Relaxed point defects in W4Se8Cd3Cl6 (P312)

Each is one defect in a periodic cell, named by the atoms that it adds and removes. Nearby atoms may have rearranged, and its site needn't be the most stable one. Unless it was free, the lattice is the bulk crystal's, which may come from another functional.

One interstitial H atom (Cd9Cl18HSe24W12, atomic moments summing to 0.9 μB), loosely relaxed in r2SCAN+rVV10:
64
Lattice="9.903 5.7175 0 0 11.435 0 0 0 13.0775" pbc="T T T"
Se 4.939 4.758 1.649
Se 0.009 1.91 1.66
Se 1.651 4.769 1.651
Se 8.197 4.804 1.688
Se 0.012 7.625 1.661
Se 3.358 7.6 1.721
Se 6.603 7.641 1.656
Se 1.658 10.472 1.651
Se 4.953 10.49 1.651
Se 8.258 10.484 1.651
Se 3.303 13.338 1.66
Se 6.611 13.344 1.658
Cl 2.203 3.804 5.067
Cl 5.505 5.717 5.065
Cl 2.19 7.622 5.073
Cl 8.799 7.622 5.063
Cl 5.503 9.526 5.064
Cl 2.204 11.441 5.067
Cl 8.806 11.439 5.07
Cl 5.494 13.338 5.065
Cl 8.806 15.237 5.067
Cd 3.302 1.907 6.525
Cd 0.001 3.814 6.526
Cd 6.602 3.811 6.523
Cd 3.301 5.717 6.525
Cd 0 7.624 6.531
Cd 6.605 7.627 6.515
Cd 3.3 9.532 6.524
Cd 0.002 11.435 6.523
Cd 6.602 11.436 6.525
Cl 1.107 1.91 7.981
Cl 4.401 3.81 7.983
Cl 1.1 5.724 7.987
Cl 7.7 5.728 7.976
Cl 4.416 7.628 7.97
Cl 1.099 9.53 7.985
Cl 7.701 9.527 7.982
Cl 4.4 11.443 7.984
Cl 7.707 13.346 7.984
Se 3.344 7.6 11.341
Se 0 1.908 11.398
Se 1.656 4.761 11.409
Se 4.943 4.766 11.41
Se 8.202 4.795 11.373
Se 0.013 7.626 11.401
Se 6.603 7.641 11.401
Se 1.662 10.478 11.41
Se 4.958 10.482 11.407
Se 8.263 10.493 11.407
Se 3.303 13.338 11.399
Se 6.603 13.344 11.402
W 1.652 2.854 13.068
W 0.01 5.718 13.069
W 3.305 5.741 13.069
W 6.583 5.736 13.068
W 9.849 5.733 13.069
W 1.793 8.493 13.071
W 4.94 8.568 13.068
W 8.262 8.58 13.067
W 3.312 11.438 13.068
W 6.607 11.442 13.068
W 4.953 14.287 13.068
W 8.222 14.34 13.07
H 9.864 15.277 13.07

One interstitial H atom (Cd21Cl42HSe56W28, charge +1), relaxed in r2SCAN+rVV10:
148
Lattice="-6.602 0 13.0775 -9.903 -5.7175 -13.0775 -3.301 -17.1525 0" pbc="T T T"
Se -13.197 -20.96 -11.415
Se -11.554 -18.105 -11.421
Se -11.555 -12.402 -11.418
Se -9.901 -9.561 -11.396
Cl -14.307 -20.965 -8
Cl -11 -19.065 -8
Cl -14.301 -17.148 -8.001
Cl -11.009 -15.244 -7.999
Cl -10.999 -11.427 -8.001
Cl -7.707 -9.526 -8.001
Cl -10.998 -7.627 -8
Cl -7.697 -5.712 -7.998
Cd -13.202 -19.056 -6.542
Cd -9.904 -17.15 -6.542
Cd -13.204 -15.246 -6.542
Cd -9.901 -13.339 -6.542
Cd -13.203 -11.434 -6.542
Cd -9.901 -9.528 -6.541
Cd -13.204 -7.623 -6.544
Cd -6.6 -7.622 -6.538
Cd -9.9 -5.715 -6.539
Cd -6.601 -3.809 -6.539
Cl -12.097 -20.961 -5.083
Cl -15.405 -19.061 -5.084
Cl -8.801 -19.06 -5.085
Cl -12.106 -17.145 -5.084
Cl -15.398 -15.244 -5.085
Cl -8.795 -15.245 -5.085
Cl -12.105 -13.343 -5.086
Cl -8.804 -11.427 -5.084
Cl -12.097 -9.526 -5.084
Cl -5.494 -9.528 -5.083
Cl -8.804 -7.627 -5.083
Cl -12.108 -5.711 -5.087
Cl -5.5 -5.709 -5.083
Se -16.494 -20.955 -1.676
Se -14.847 -18.099 -1.668
Se -11.551 -18.105 -1.668
Se -8.257 -18.096 -1.668
Se -16.508 -15.251 -1.667
Se -13.203 -15.247 -1.675
Se -9.911 -15.24 -1.667
Se -6.609 -15.237 -1.675
Se -14.849 -12.401 -1.667
Se -11.553 -12.38 -1.665
Se -8.254 -12.385 -1.667
Se -4.949 -12.386 -1.665
Se -13.204 -9.526 -1.67
Se -9.902 -9.523 -1.672
Se -6.604 -9.527 -1.665
Se -3.3 -9.535 -1.674
Se -11.537 -6.668 -1.668
Se -8.24 -6.662 -1.667
Se -4.943 -6.674 -1.665
Se -14.82 -6.647 -1.683
Se -9.899 -3.805 -1.667
Se -6.596 -3.806 -1.673
Se -3.305 -3.811 -1.671
Se -1.676 -0.939 -1.683
W -18.149 -20.019 -0.005
W -14.848 -20.007 -0.004
W -11.544 -20.006 -0.004
W -16.501 -17.155 -0.004
W -13.201 -17.148 -0.004
W -9.904 -17.147 -0.004
W -6.614 -17.138 -0.004
W -14.85 -14.299 -0.004
W -11.558 -14.291 -0.004
W -8.254 -14.287 -0.004
W -4.953 -14.3 -0.004
W -16.503 -11.448 -0.005
W -13.208 -11.429 -0.005
W -9.905 -11.426 -0.004
W -6.602 -11.434 -0.004
W -3.299 -11.438 -0.004
W -14.844 -8.581 -0.005
W -11.553 -8.568 -0.005
W -8.25 -8.571 -0.004
W -4.943 -8.577 -0.004
H -16.505 -7.615 -0.006
W -13.185 -5.704 -0.005
W -9.891 -5.711 -0.004
W -6.591 -5.71 -0.004
W -3.291 -5.713 -0.004
W -4.944 -2.852 -0.004
W -1.657 -2.865 -0.004
Se -16.494 -20.956 1.666
Se -14.851 -18.107 1.659
Se -11.555 -18.097 1.659
Se -8.261 -18.104 1.66
Se -16.499 -15.251 1.659
Se -13.203 -15.247 1.666
Se -9.902 -15.24 1.658
Se -6.609 -15.237 1.667
Se -14.853 -12.393 1.658
Se -11.557 -12.387 1.656
Se -8.259 -12.378 1.658
Se -4.954 -12.394 1.657
Se -13.196 -9.526 1.66
Se -9.902 -9.523 1.663
Se -6.595 -9.527 1.657
Se -3.3 -9.535 1.666
Se -14.824 -6.656 1.673
Se -11.542 -6.66 1.658
Se -8.245 -6.669 1.658
Se -4.947 -6.666 1.657
Se -9.89 -3.805 1.659
Se -6.595 -3.807 1.664
Se -3.295 -3.81 1.663
Se -1.679 -0.93 1.674
Cl -14.303 -17.145 5.076
Cl -7.696 -17.145 5.078
Cl -11.009 -15.244 5.075
Cl -14.301 -13.343 5.076
Cl -7.699 -13.346 5.075
Cl -11.001 -11.429 5.076
Cl -7.709 -9.529 5.078
Cl -11.001 -7.628 5.078
Cl -4.397 -7.628 5.077
Cl -7.698 -5.712 5.076
Cl -11.01 -3.812 5.078
Cl -4.406 -3.812 5.075
Cl -7.697 -1.911 5.075
Cd -13.203 -19.055 6.53
Cd -9.903 -17.15 6.531
Cd -13.204 -15.243 6.532
Cd -6.6 -15.242 6.535
Cd -9.902 -13.339 6.534
Cd -13.202 -11.434 6.536
Cd -6.601 -11.434 6.534
Cd -9.903 -9.529 6.535
Cd -6.601 -7.623 6.534
Cd -9.901 -5.716 6.535
Cd -6.602 -3.811 6.532
Cl -12.106 -17.143 7.99
Cl -8.795 -15.246 7.992
Cl -12.104 -13.346 7.993
Cl -8.804 -11.429 7.992
Cl -8.804 -7.627 7.992
Cl -5.505 -5.709 7.993
Cl -8.795 -3.806 7.992
Cl -5.505 -1.909 7.991
Se -9.906 -15.242 11.406
Se -8.248 -12.395 11.412
Se -8.25 -6.677 11.41
Se -6.601 -3.843 11.387
W -9.9 -17.136 13.073
W -8.253 -8.584 13.073

One interstitial H atom (Cd21Cl42HSe56W28, charge -1), relaxed in r2SCAN+rVV10:
148
Lattice="-6.602 0 13.0775 -9.903 -5.7175 -13.0775 -3.301 -17.1525 0" pbc="T T T"
Se -13.199 -20.97 -11.429
Se -11.557 -18.106 -11.416
Se -11.552 -12.388 -11.423
Se -9.898 -9.524 -11.429
Cl -6.968 -5.884 -8.443
Cl -7.556 -9.596 -8.065
Cl -10.851 -7.619 -8.075
Cl -14.243 -20.721 -8.007
Cl -10.871 -19.005 -7.956
Cl -10.826 -15.187 -8.009
Cl -10.837 -11.38 -8.029
Cl -14.106 -17.125 -7.923
Cd -9.757 -5.743 -6.759
Cd -6.423 -7.586 -6.702
Cd -13.049 -15.14 -6.578
Cd -9.738 -13.313 -6.562
Cd -13.041 -11.355 -6.571
Cd -9.712 -9.521 -6.558
Cd -9.764 -17.147 -6.481
Cd -13.046 -7.559 -6.55
Cd -6.695 -3.889 -6.5
H -8.448 -4.682 -6.439
Cd -13.019 -19.023 -6.349
Cl -8.582 -7.689 -5.166
Cl -11.887 -5.667 -5.156
Cl -8.59 -19.03 -5.109
Cl -8.625 -15.189 -5.071
Cl -15.241 -15.139 -5.068
Cl -11.943 -13.217 -5.107
Cl -8.637 -11.434 -5.088
Cl -11.927 -9.457 -5.109
Cl -5.355 -9.46 -5.134
Cl -5.373 -5.697 -5.112
Cl -15.337 -18.985 -5.009
Cl -11.924 -16.842 -5.034
Cl -11.72 -20.126 -4.535
Se -16.497 -20.959 -1.671
Se -11.555 -18.103 -1.651
Se -8.259 -18.1 -1.662
Se -16.506 -15.249 -1.664
Se -13.201 -15.249 -1.665
Se -9.908 -15.248 -1.663
Se -6.601 -15.243 -1.676
Se -14.853 -12.397 -1.671
Se -11.548 -12.387 -1.668
Se -8.249 -12.392 -1.668
Se -4.946 -12.38 -1.665
Se -13.203 -9.53 -1.684
Se -9.895 -9.528 -1.682
Se -6.601 -9.527 -1.671
Se -3.297 -9.528 -1.672
Se -14.849 -6.661 -1.68
Se -11.549 -6.668 -1.672
Se -8.25 -6.661 -1.666
Se -4.953 -6.672 -1.665
Se -9.91 -3.811 -1.652
Se -6.602 -3.808 -1.662
Se -3.311 -3.811 -1.672
Se -1.657 -0.956 -1.678
Se -14.845 -18.099 -1.649
W -18.152 -20.012 -0.006
W -14.855 -20.011 0.008
W -16.504 -17.151 0.004
W -13.202 -17.145 0.013
W -9.904 -17.149 0.006
W -6.604 -17.147 -0.009
W -14.85 -14.292 -0.003
W -11.553 -14.291 -0.001
W -8.248 -14.292 -0.006
W -4.951 -14.291 -0.007
W -16.504 -11.431 -0.013
W -13.203 -11.432 -0.014
W -9.901 -11.43 -0.01
W -6.6 -11.432 -0.007
W -3.299 -11.431 -0.002
W -14.856 -8.576 -0.026
W -11.548 -8.575 -0.019
W -8.251 -8.575 -0.01
W -4.947 -8.575 -0.005
W -13.204 -5.715 -0.008
W -9.903 -5.719 0
W -6.602 -5.714 0.001
W -3.301 -5.716 -0.007
W -8.251 -2.857 0.005
W -4.952 -2.857 0
W -1.648 -2.859 -0.017
Se -13.199 -9.523 1.637
Se -14.866 -6.678 1.636
Se -1.651 -0.948 1.643
Se -16.508 -20.968 1.666
Se -14.858 -18.108 1.671
Se -11.555 -18.101 1.671
Se -8.249 -18.107 1.662
Se -16.499 -15.242 1.658
Se -13.202 -15.237 1.673
Se -9.895 -15.239 1.659
Se -6.598 -15.245 1.66
Se -14.856 -12.377 1.652
Se -11.556 -12.382 1.654
Se -8.255 -12.381 1.654
Se -4.952 -12.39 1.659
Se -9.903 -9.526 1.655
Se -6.597 -9.527 1.652
Se -3.298 -9.527 1.665
Se -11.559 -6.673 1.653
Se -8.254 -6.677 1.66
Se -4.952 -6.666 1.657
Se -9.898 -3.815 1.667
Se -6.598 -3.811 1.671
Se -3.289 -3.81 1.651
Cl -10.658 -7.66 5.031
Cl -14.165 -17.078 5.07
Cl -7.546 -17.092 5.068
Cl -10.854 -15.194 5.081
Cl -14.128 -13.316 5.063
Cl -7.578 -13.26 5.094
Cl -10.825 -11.401 5.078
Cl -7.497 -9.501 5.097
Cl -4.25 -7.549 5.054
Cl -7.53 -5.656 5.063
Cl -10.894 -3.743 5.116
Cl -4.258 -3.74 5.066
Cl -7.544 -1.859 5.07
Cd -13.072 -19.025 6.515
Cd -9.748 -17.105 6.522
Cd -13.058 -15.219 6.533
Cd -6.444 -15.169 6.538
Cd -13.033 -11.403 6.53
Cd -6.456 -7.552 6.54
Cd -9.797 -5.654 6.496
Cd -6.462 -3.762 6.533
Cd -9.747 -13.292 6.555
Cd -6.417 -11.377 6.572
Cd -9.713 -9.495 6.563
Cl -11.933 -17.105 7.981
Cl -8.638 -15.211 8
Cl -11.948 -13.312 7.997
Cl -8.658 -11.371 8.025
Cl -8.64 -7.55 7.995
Cl -5.328 -5.64 7.984
Cl -8.628 -3.784 7.99
Cl -5.343 -1.864 7.984
Se -9.906 -15.238 11.402
Se -8.246 -12.39 11.416
Se -8.252 -6.668 11.411
Se -6.603 -3.814 11.389
W -9.906 -17.15 13.054
W -8.252 -8.575 13.073
